Relaxed structures: P6/mmm MgB2(10-11) on Pmmn TaNi3(100)

5 cells of MgB2(10-11) on 3 of TaNi3(100), with [2-1-1-3] along [001]; the film is strained by +4.7% and −3.6% in the plane and +0.3% along its normal. The learned potential PET-MAD placed the film on the substrate, for up to three pairs of terminations. DFT then relaxed up to 6 Å on each side of the interface, with the rest of the substrate held and the rest of the film rigid, and the same atoms of each slab alone.

The interface (60 B, 30 Mg, 54 Ni and 18 Ta atoms), relaxed in r2SCAN+rVV10:
162
Lattice="4.4928 0 0 0 15.1287 0 0 0 38.4" pbc="T T F"
Ta 3.808 0.001 7.64
Ni 1.52 1.3 7.58
Ni 3.728 2.522 7.571
Ni 1.52 3.746 7.579
Ta 3.808 5.044 7.64
Ni 1.52 6.343 7.58
Ni 3.728 7.565 7.571
Ni 1.52 8.789 7.579
Ta 3.808 10.087 7.64
Ni 1.52 11.386 7.58
Ni 3.728 12.608 7.571
Ni 1.52 13.832 7.579
Ni 0.789 0.001 9.639
Ni 2.963 1.256 9.648
Ta 0.674 2.523 9.63
Ni 2.963 3.787 9.647
Ni 0.789 5.044 9.639
Ni 2.963 6.299 9.648
Ta 0.674 7.566 9.63
Ni 2.963 8.829 9.647
Ni 0.789 10.086 9.639
Ni 2.963 11.342 9.648
Ta 0.674 12.609 9.63
Ni 2.963 13.872 9.647
Ta 3.814 0.001 11.743
Ni 1.535 1.257 11.735
Ni 3.681 2.522 11.739
Ni 1.534 3.786 11.734
Ta 3.814 5.044 11.743
Ni 1.535 6.3 11.735
Ni 3.681 7.565 11.739
Ni 1.534 8.829 11.734
Ta 3.814 10.087 11.743
Ni 1.535 11.342 11.735
Ni 3.681 12.608 11.739
Ni 1.534 13.872 11.734
Ta 0.686 2.509 13.825
Ni 2.975 3.779 13.825
Ni 0.803 5.039 13.829
Ni 2.963 6.304 13.839
Ta 0.669 7.561 13.841
Ni 2.95 8.806 13.829
Ni 0.813 10.082 13.822
Ni 2.95 11.347 13.822
Ta 0.672 12.604 13.834
Ni 2.952 13.874 13.849
Ni 0.806 15.125 13.844
Ni 2.961 1.248 13.852
Ni 1.541 1.198 15.927
Ni 3.656 2.513 15.903
Ni 1.578 3.797 15.87
Ni 1.569 6.285 15.912
Ni 1.554 8.862 15.939
Ta 3.809 10.086 15.89
Ni 1.503 11.365 15.922
Ni 3.656 12.595 15.912
Ni 1.47 13.854 15.914
Ta 3.836 5.053 15.958
Ni 3.671 7.566 15.976
Ta 3.814 15.095 16.012
Ta 0.758 2.554 17.823
Ta 0.737 7.528 17.873
Ni 2.752 13.814 17.944
Ni 0.931 5.003 18.023
Ni 0.758 10.087 17.996
Ni 2.925 11.268 17.95
Ni 2.976 1.322 18.074
Ni 3.088 3.834 18.074
Ta 0.525 12.621 18.073
Ni 2.922 8.878 18.181
Ni 3.012 6.29 18.277
Ni 0.753 0.123 18.431
B 4.333 10.888 19.637
B 2.393 4.887 19.663
B 1.702 1.69 19.771
B 3.563 7.775 19.776
B 0.948 13.863 19.924
Mg 3.163 14.708 20.208
Mg 3.891 2.474 20.291
B 1.573 3.427 20.272
Mg 0.225 5.616 20.283
Mg 1.268 8.694 20.324
Mg 2.211 11.642 20.289
B 2.518 6.484 20.423
B 3.472 9.51 20.361
B 4.466 12.513 20.455
B 0.871 0.363 20.555
B 0.663 3.778 21.871
B 1.562 6.804 21.909
B 2.508 9.823 21.907
B 3.477 12.835 21.93
B 4.323 0.732 21.953
Mg 2.051 1.539 22.338
Mg 2.893 4.577 22.306
Mg 3.813 7.627 22.307
Mg 0.251 10.644 22.322
Mg 1.201 13.654 22.346
B 4.277 2.405 22.623
B 0.655 5.436 22.608
B 1.575 8.463 22.635
B 2.513 11.478 22.634
B 3.425 14.499 22.656
B 3.289 2.746 24.063
B 4.181 5.762 24.064
B 0.594 8.784 24.07
B 1.507 11.806 24.07
B 2.411 14.831 24.07
Mg 0.136 0.545 24.427
Mg 1.019 3.577 24.413
Mg 1.916 6.602 24.418
Mg 2.821 9.622 24.42
Mg 3.73 12.654 24.426
B 2.353 1.376 24.779
B 3.252 4.401 24.779
B 4.15 7.427 24.779
B 0.556 10.453 24.779
B 1.454 13.479 24.779
B 1.361 1.737 26.189
B 2.26 4.763 26.189
B 3.159 7.789 26.189
B 4.057 10.814 26.189
B 0.463 13.84 26.189
Mg 3.594 2.568 26.525
Mg 0 5.594 26.525
Mg 0.899 8.62 26.525
Mg 1.797 11.645 26.525
Mg 2.696 14.671 26.525
B 0.42 0.387 26.89
B 1.319 3.413 26.89
B 2.217 6.438 26.89
B 3.116 9.464 26.89
B 4.014 12.49 26.89
B 3.935 0.711 28.331
B 0.341 3.736 28.331
B 1.239 6.762 28.331
B 2.138 9.788 28.331
B 3.036 12.814 28.331
Mg 1.679 1.582 28.561
Mg 2.578 4.608 28.561
Mg 3.477 7.633 28.561
Mg 4.375 10.659 28.561
Mg 0.781 13.685 28.561
B 3.949 2.369 29.021
B 0.355 5.395 29.021
B 1.253 8.421 29.021
B 2.152 11.446 29.021
B 3.05 14.472 29.021
B 2.98 2.737 30.615
B 3.879 5.763 30.615
B 0.284 8.789 30.615
B 1.183 11.815 30.615
B 2.082 14.84 30.615
Mg 4.336 0.546 30.794
Mg 0.742 3.572 30.794
Mg 1.641 6.598 30.794
Mg 2.539 9.623 30.794
Mg 3.438 12.649 30.794
B 2.127 1.351 30.93
B 3.026 4.377 30.93
B 3.925 7.402 30.93
B 0.33 10.428 30.93
B 1.229 13.454 30.93

The strained slab of P6/mmm MgB2(10-11) alone (60 B and 30 Mg atoms), relaxed in r2SCAN+rVV10:
90
Lattice="4.4928 0 0 0 15.1287 0 0 0 24" pbc="T T F"
B 1.491 1.861 6.452
B 2.39 4.886 6.452
B 3.288 7.912 6.452
B 4.187 10.938 6.452
B 0.592 13.964 6.452
Mg 3.79 2.634 6.661
Mg 0.196 5.659 6.661
Mg 1.095 8.685 6.661
Mg 1.993 11.711 6.661
Mg 2.892 14.736 6.661
B 0.677 0.461 6.765
B 1.575 3.487 6.765
B 2.474 6.513 6.765
B 3.373 9.539 6.765
B 4.271 12.564 6.765
B 4.212 0.775 8.44
B 0.618 3.8 8.44
B 1.516 6.826 8.44
B 2.415 9.852 8.44
B 3.313 12.877 8.44
Mg 1.985 1.55 8.89
Mg 2.884 4.576 8.89
Mg 3.782 7.602 8.89
Mg 0.188 10.627 8.89
Mg 1.087 13.653 8.89
B 4.229 2.429 9.095
B 0.634 5.455 9.095
B 1.533 8.481 9.095
B 2.432 11.506 9.095
B 3.33 14.532 9.095
B 3.236 2.746 10.576
B 4.134 5.772 10.576
B 0.54 8.798 10.576
B 1.439 11.823 10.576
B 2.337 14.849 10.575
Mg 0.076 0.549 10.95
Mg 0.975 3.575 10.95
Mg 1.873 6.601 10.95
Mg 2.772 9.627 10.95
Mg 3.671 12.652 10.95
B 2.308 1.385 11.297
B 3.206 4.411 11.297
B 4.105 7.436 11.297
B 0.511 10.462 11.297
B 1.409 13.488 11.297
B 1.316 1.747 12.707
B 2.215 4.772 12.707
B 3.113 7.798 12.707
B 4.012 10.824 12.707
B 0.418 13.85 12.707
Mg 3.549 2.577 13.043
Mg 4.448 5.603 13.043
Mg 0.853 8.629 13.043
Mg 1.752 11.655 13.043
Mg 2.651 14.68 13.043
B 0.375 0.396 13.408
B 1.274 3.422 13.408
B 2.172 6.448 13.408
B 3.071 9.473 13.408
B 3.969 12.499 13.408
B 3.89 0.72 14.849
B 0.295 3.746 14.849
B 1.194 6.772 14.849
B 2.092 9.797 14.849
B 2.991 12.823 14.849
Mg 1.634 1.591 15.079
Mg 2.533 4.617 15.079
Mg 3.431 7.643 15.079
Mg 4.33 10.668 15.079
Mg 0.736 13.694 15.079
B 3.904 2.378 15.539
B 0.309 5.404 15.539
B 1.208 8.43 15.539
B 2.107 11.456 15.539
B 3.005 14.481 15.539
B 2.935 2.747 17.133
B 3.833 5.772 17.133
B 0.239 8.798 17.133
B 1.138 11.824 17.133
B 2.036 14.85 17.133
Mg 4.291 0.556 17.312
Mg 0.697 3.581 17.312
Mg 1.595 6.607 17.312
Mg 2.494 9.633 17.312
Mg 3.393 12.659 17.312
B 2.082 1.36 17.448
B 2.981 4.386 17.448
B 3.879 7.412 17.448
B 0.285 10.438 17.448
B 1.184 13.463 17.448
